Relaxed structures from a DFT study of Si in place of Hf paired with a vacancy of O at the 180° domain wall on (010) in polar orthorhombic (Pca21) Hf0.5Zr0.5O2

They can include metastable forms and reference structures, such as a clean host or a free molecule. Learned potentials proposed many of the starting structures, and made any amorphous part.

The defect with the wall at one place (Hf27O111SiZr28), relaxed in r2SCAN+rVV10:
167
Lattice="5.0629 5.2509 0 -5.0629 5.2509 0 0.001 0.0001 35.2089" pbc="T T T"
O -1.235 1.378 0.227
O -3.78 6.506 0.225
O 1.282 6.506 0.225
O -1.235 6.629 0.227
Hf 0.067 2.803 1.148
Zr -2.466 5.072 1.148
Zr 2.597 5.072 1.148
Hf 0.068 8.054 1.148
O -3.112 3.267 2.114
O 1.951 3.266 2.114
O -0.574 4.549 2.144
O -0.574 9.799 2.144
O -0.54 1.918 2.883
O -3.086 5.892 2.906
O 1.976 5.892 2.906
O -0.54 7.17 2.883
Zr -2.406 7.694 3.84
Zr 2.657 7.693 3.84
Hf 0.126 0.156 3.853
Hf 0.126 5.407 3.852
O -1.126 3.836 4.829
O -3.674 4 4.827
O 1.389 4 4.826
O -1.126 9.087 4.83
O -1.121 1.209 5.233
O -1.121 6.46 5.233
O -3.665 6.626 5.235
O 1.398 6.625 5.236
Hf 0.139 2.771 6.188
Zr -2.391 5.059 6.19
Zr 2.671 5.059 6.191
Hf 0.139 8.021 6.189
O -3.078 3.265 7.177
O 1.984 3.264 7.176
O -0.536 4.509 7.203
O -0.538 9.758 7.206
O -0.516 1.879 7.899
O -3.059 5.888 7.924
O 2.005 5.885 7.927
O -0.513 7.13 7.901
Hf -4.884 5.384 8.889
Hf 0.177 5.378 8.893
Zr -2.353 7.677 8.878
Zr 2.71 7.677 8.879
O -1.07 3.805 9.87
O -3.621 3.989 9.872
O 1.445 3.982 9.876
O -1.07 9.062 9.879
O -1.062 1.182 10.275
O -1.064 6.438 10.269
O -3.61 6.613 10.268
O 1.454 6.607 10.272
Hf 0.193 2.745 11.238
Zr -2.337 5.044 11.236
Zr 2.729 5.035 11.232
Hf 0.2 8.005 11.225
O -3.013 3.239 12.208
O 2.033 3.246 12.231
O -0.475 4.497 12.224
O -0.491 9.73 12.27
O -0.455 7.118 12.938
O -0.471 1.854 12.956
O -3.017 5.872 12.96
O 2.066 5.865 12.966
Hf 0.233 5.365 13.912
Zr -2.278 7.664 13.927
Zr 2.745 7.651 13.919
Hf -4.846 5.366 13.956
O -1.013 3.8 14.859
O -3.57 3.958 14.876
O 1.484 3.968 14.925
O -1.029 9.053 14.987
O -1.008 6.391 15.284
O -3.547 6.591 15.296
O 1.5 6.574 15.307
O -1.005 1.206 15.386
Hf 0.277 2.783 16.199
Zr -2.285 4.982 16.231
Hf 0.239 7.952 16.306
Zr 2.756 5.074 16.372
O -2.948 3.189 17.197
O 2.036 3.273 17.245
O -0.49 4.37 17.277
O -0.293 9.774 17.321
O -0.592 7.131 17.931
O -3.012 5.801 17.974
O 1.965 5.904 18.014
Si -4.589 5.416 18.539
Hf -0.007 5.424 18.991
Zr -2.531 7.724 19.062
Zr 2.497 7.709 19.092
O -3.956 4.189 19.699
O -1.306 3.92 19.864
O 1.221 4.05 19.926
O -1.377 9.029 20.049
O -1.267 6.473 20.314
O 1.174 6.685 20.307
O 1.302 1.467 20.428
O -1.383 1.453 20.505
Hf -0.035 2.841 21.297
Zr 2.574 5.132 21.273
Zr -2.61 5.163 21.289
Hf -0.057 8.109 21.304
O 1.828 8.588 22.147
O 1.823 3.367 22.309
O -0.719 4.608 22.263
O 4.416 4.631 22.287
O 1.841 5.976 23.018
O -0.697 7.235 23.001
O -0.644 2.012 23.078
O -3.208 5.939 23.07
Zr 2.509 7.75 23.949
Hf -0.023 0.238 24.016
Hf -0.025 5.467 23.968
Zr -2.573 7.759 23.991
O 1.2 3.94 24.948
O -1.31 4.043 24.937
O 3.753 4.047 24.94
O 1.21 9.174 24.91
O 1.233 1.42 25.397
O -1.272 6.547 25.372
O 3.764 6.561 25.387
O 1.238 6.673 25.358
Hf -0.06 2.849 26.311
Zr -2.576 5.118 26.305
Zr 2.474 5.123 26.311
Hf -0.047 8.09 26.298
O -1.925 3.315 27.27
O 3.142 3.309 27.264
O 0.6 4.594 27.302
O 0.603 9.844 27.284
O 0.587 1.972 28.046
O 0.598 7.219 28.034
O -1.922 5.931 28.063
O 3.14 5.928 28.069
Hf -0.048 0.203 29.006
Hf -0.051 5.458 29.014
Zr -2.58 7.735 28.997
Zr 2.485 7.732 29.002
O 1.221 3.89 29.978
O -1.295 4.036 29.976
O 3.769 4.035 29.974
O 1.22 9.139 29.974
O -1.301 1.411 30.397
O -3.847 6.508 30.39
O 1.215 6.511 30.392
O -1.303 6.665 30.394
Hf -0.03 2.815 31.341
Zr -2.565 5.103 31.344
Zr 2.5 5.101 31.344
Hf -0.031 8.068 31.341
O -1.889 3.295 32.304
O 3.175 3.296 32.305
O 0.634 4.568 32.331
O 0.634 9.819 32.33
O 0.647 1.947 33.073
O -1.872 5.906 33.101
O 3.191 5.906 33.102
O 0.646 7.199 33.074
Hf 0.012 0.189 34.047
Hf 0.012 5.439 34.047
Zr -2.517 7.706 34.037
Zr 2.546 7.706 34.036
O -1.204 3.885 34.985
O -3.754 4.001 34.991
O 1.309 4.001 34.991
O -1.204 9.136 34.986
